Relaxed structures: Im-3m Na(110) on I41md TaAs(103)

13 cells of Na(110) on 6 of TaAs(103), with [1-1-2] along [010]; the film is strained by +0.6% and −0.8% in the plane and +0.2% along its normal. The learned potential PET-MAD placed the film on the substrate, for up to three pairs of terminations. DFT then relaxed up to 6 Å on each side of the interface, with the rest of the substrate held and the rest of the film rigid, and the same atoms of each slab alone.

The interface (As60Na52Ta60), relaxed in r2SCAN+rVV10:
172
Lattice="-10.3123 0 0 -3.4374 -15.5735 0 0 0 35.84" pbc="T T F"
As -10.313 -15.041 6.719
As -6.875 -15.041 6.719
As -3.438 -15.041 6.719
As -8.594 -7.254 6.719
As -5.157 -7.254 6.719
As -1.719 -7.254 6.719
Ta -12.031 -13.176 7.12
Ta -8.594 -13.176 7.12
Ta -5.156 -13.176 7.12
Ta -10.312 -5.389 7.12
Ta -6.875 -5.389 7.12
Ta -3.437 -5.389 7.12
Ta -12.033 -9.64 7.414
Ta -8.596 -9.64 7.414
Ta -5.158 -9.64 7.414
Ta -10.314 -1.853 7.414
Ta -6.877 -1.853 7.414
Ta -3.439 -1.853 7.414
As -10.312 -11.448 7.795
As -6.875 -11.448 7.795
As -3.438 -11.448 7.795
As -8.594 -3.661 7.795
As -5.156 -3.661 7.795
As -1.719 -3.661 7.795
Ta -12.03 -15.307 8.908
Ta -8.593 -15.307 8.908
Ta -5.156 -15.307 8.908
Ta -10.312 -7.52 8.908
Ta -6.874 -7.52 8.908
Ta -3.437 -7.52 8.908
Ta -12.032 -12.059 9.754
Ta -8.595 -12.059 9.754
Ta -5.157 -12.059 9.754
Ta -10.313 -4.273 9.754
Ta -6.876 -4.273 9.754
Ta -3.439 -4.273 9.754
As -12.032 -9.394 9.859
As -8.595 -9.394 9.859
As -5.157 -9.394 9.859
As -10.313 -1.607 9.859
As -6.876 -1.607 9.859
As -3.438 -1.607 9.859
As -10.312 -13.949 10.423
As -6.875 -13.949 10.423
As -3.437 -13.949 10.423
As -8.594 -6.162 10.423
As -5.156 -6.162 10.423
As -1.719 -6.162 10.423
Ta -10.312 -9.884 11.723
Ta -6.875 -9.884 11.723
Ta -3.437 -9.884 11.723
Ta -8.594 -2.097 11.723
Ta -5.156 -2.097 11.723
Ta -1.719 -2.097 11.723
Ta -12.031 -14.347 12.367
Ta -8.594 -14.347 12.367
Ta -5.156 -14.347 12.367
As -12.031 -11.743 12.374
As -8.594 -11.743 12.374
As -5.156 -11.743 12.374
Ta -10.312 -6.56 12.367
Ta -6.875 -6.56 12.367
Ta -3.437 -6.56 12.367
As -10.312 -3.957 12.374
As -6.875 -3.957 12.374
As -3.437 -3.957 12.374
As -12.031 -8.419 13.018
As -8.594 -8.419 13.018
As -5.156 -8.419 13.018
As -10.312 -0.632 13.018
As -6.875 -0.632 13.018
As -3.437 -0.632 13.018
Ta -10.316 -12.188 14.28
Ta -6.874 -12.181 14.284
Ta -3.44 -12.187 14.281
Ta -8.594 -4.401 14.281
Ta -5.152 -4.401 14.281
Ta -1.717 -4.392 14.284
As -12.039 -14.041 14.959
As -8.59 -14.038 14.958
As -5.162 -14.041 14.965
Ta -10.312 -8.836 14.974
Ta -6.874 -8.841 14.985
Ta -3.438 -8.837 14.98
As -10.318 -6.252 14.964
As -6.869 -6.256 14.952
As -3.425 -6.252 14.963
Ta -8.593 -1.05 14.976
Ta -1.72 -1.051 14.98
Ta -5.157 -1.048 14.982
As -12.033 -10.689 15.522
As -8.602 -10.691 15.527
As -5.149 -10.693 15.534
As -10.309 -2.903 15.531
As -6.873 -2.907 15.519
As -3.44 -2.903 15.533
Ta -10.308 -14.496 16.842
Ta -8.584 -6.714 16.838
Ta -5.148 -6.711 16.841
Ta -6.885 -14.491 16.864
Ta -3.45 -14.507 16.862
Ta -1.717 -6.71 16.881
Ta -10.33 -11.206 17.346
Ta -6.882 -11.223 17.325
Ta -3.417 -11.222 17.345
Ta -8.578 -3.434 17.339
Ta -5.169 -3.426 17.338
Ta -1.715 -3.425 17.342
As -10.284 -8.565 17.618
As -3.459 -8.575 17.635
As -8.595 -0.793 17.615
As -5.159 -0.785 17.64
As -1.739 -0.783 17.635
As -6.854 -8.577 17.651
As -12.025 -12.973 18.199
As -8.626 -12.918 18.227
As -5.165 -12.921 18.204
As -6.863 -5.186 18.196
As -10.293 -5.14 18.192
As -3.441 -5.125 18.207
Na -8.466 -9.856 19.828
Na -10.312 -1.821 19.831
Na -5.056 -10.113 19.942
Na -11.992 -9.132 19.881
Na -3.507 -2.017 19.878
Na -10.421 -15.527 19.957
Na -4.999 -6.71 20.139
Na -8.589 -6.612 20.163
Na -7.011 -14.093 20.304
Na -3.516 -13.772 20.407
Na -6.932 -3.241 20.378
Na -1.641 -5.366 20.531
Na -10.563 -12.303 20.632
Na -6.237 -8.592 23.141
Na -5.878 -12.114 23.194
Na -2.58 -11.066 23.169
Na -9.598 -9.737 23.216
Na -2.74 -7.513 23.247
Na -9.267 -2.644 23.205
Na -5.681 -1.314 23.201
Na -2.149 -0.174 23.181
Na -12.428 -14.664 23.348
Na -5.98 -5.026 23.323
Na -9.111 -13.363 23.445
Na -9.562 -6.192 23.424
Na -2.555 -3.704 23.357
Na -7.611 -14.558 26.275
Na -4.173 -13.36 26.275
Na -11.048 -12.162 26.275
Na -7.611 -10.964 26.275
Na -4.173 -9.766 26.275
Na -11.048 -8.568 26.275
Na -7.611 -7.37 26.275
Na -4.173 -6.172 26.275
Na -11.048 -4.974 26.275
Na -7.611 -3.776 26.275
Na -4.173 -2.579 26.275
Na -0.736 -1.381 26.275
Na -7.611 -0.183 26.275
Na -12.767 -14.554 29.236
Na -9.329 -13.356 29.236
Na -5.892 -12.158 29.236
Na -2.455 -10.96 29.236
Na -9.329 -9.762 29.236
Na -5.892 -8.564 29.236
Na -2.455 -7.366 29.236
Na -9.329 -6.168 29.236
Na -5.892 -4.97 29.236
Na -2.455 -3.772 29.236
Na -9.329 -2.575 29.236
Na -5.892 -1.377 29.236
Na -2.455 -0.178 29.236

The strained slab of Im-3m Na(110) alone (Na52), relaxed in r2SCAN+rVV10:
52
Lattice="-10.3123 0 0 -3.4374 -15.5735 0 0 0 22.4" pbc="T T F"
Na -7.598 -10.98 6.747
Na -7.614 -14.588 6.816
Na -4.183 -13.385 6.808
Na -4.149 -9.789 6.809
Na -11.073 -8.563 6.771
Na -7.593 -7.405 6.824
Na -4.149 -6.184 6.806
Na -11.028 -4.987 6.801
Na -7.598 -3.775 6.811
Na -4.152 -2.617 6.785
Na -0.737 -1.405 6.793
Na -7.587 -0.203 6.819
Na -11.036 -12.187 6.912
Na -12.779 -14.588 9.733
Na -9.334 -13.389 9.748
Na -5.888 -12.164 9.713
Na -9.326 -9.789 9.714
Na -5.873 -8.583 9.745
Na -5.917 -4.974 9.712
Na -2.427 -3.793 9.73
Na -9.338 -2.582 9.746
Na -5.879 -1.371 9.728
Na -2.466 -10.943 9.762
Na -2.45 -7.378 9.757
Na -9.334 -6.172 9.752
Na -2.467 -0.183 9.751
Na -7.612 -14.559 12.692
Na -4.174 -13.361 12.692
Na -11.049 -12.164 12.692
Na -7.612 -10.966 12.692
Na -4.174 -9.768 12.692
Na -11.049 -8.57 12.692
Na -7.612 -7.372 12.692
Na -4.174 -6.174 12.692
Na -11.049 -4.976 12.692
Na -7.612 -3.778 12.692
Na -4.174 -2.58 12.692
Na -0.737 -1.382 12.692
Na -7.612 -0.184 12.692
Na -12.767 -14.555 15.653
Na -9.33 -13.357 15.653
Na -5.893 -12.159 15.653
Na -2.455 -10.961 15.653
Na -9.33 -9.764 15.653
Na -5.893 -8.566 15.653
Na -2.455 -7.368 15.653
Na -9.33 -6.17 15.653
Na -5.893 -4.972 15.653
Na -2.455 -3.774 15.653
Na -9.33 -2.576 15.653
Na -5.893 -1.378 15.653
Na -2.455 -0.18 15.653
